Relaxed surfaces of Fe3Co4Ge2 (P-3m1)

Miller indices refer to the conventional cell with roughly a = 4.0 Å, c = 7.5 Å. A slab's termination, or an adsorbate's site, needn't be the most stable one. Unless it was free, the lattice is the bulk crystal's, which may come from another functional.

A (01-12) slab (16 Co, 12 Fe and 8 Ge atoms, net moment 59.2 μB), relaxed in r2SCAN:
36
Lattice="4.0186 0 0 0 10.2064 0 0 0 24.1093" pbc="T T F"
Fe 0 4.904 7.188
Ge 0 7.547 7.5
Co 2.009 6.136 7.599
Co 2.009 8.785 8.051
Fe 0 10.153 8.277
Co 2.009 1.354 8.586
Ge 0 2.759 8.671
Co 2.009 4.184 9.014
Fe 0 5.577 9.416
Fe 2.009 7.056 9.714
Co 0 8.369 9.953
Ge 2.009 9.792 10.23
Co 0 1.002 10.479
Fe 2.009 2.393 10.751
Co 0 3.741 11.049
Ge 2.009 5.13 11.335
Co 0 6.545 11.65
Fe 2.009 7.927 11.988
Fe 0 9.399 12.121
Co 2.009 0.576 12.459
Ge 0 1.99 12.774
Co 2.009 3.379 13.061
Fe 0 4.727 13.358
Co 2.009 6.118 13.63
Ge 0 7.534 13.88
Co 2.009 8.957 14.156
Fe 0 0.064 14.395
Fe 2.009 1.543 14.694
Co 0 2.936 15.096
Ge 2.009 4.361 15.438
Co 0 5.766 15.524
Fe 2.009 7.173 15.832
Co 0 8.542 16.059
Co 0 0.984 16.51
Ge 2.009 9.78 16.61
Fe 2.009 2.216 16.921
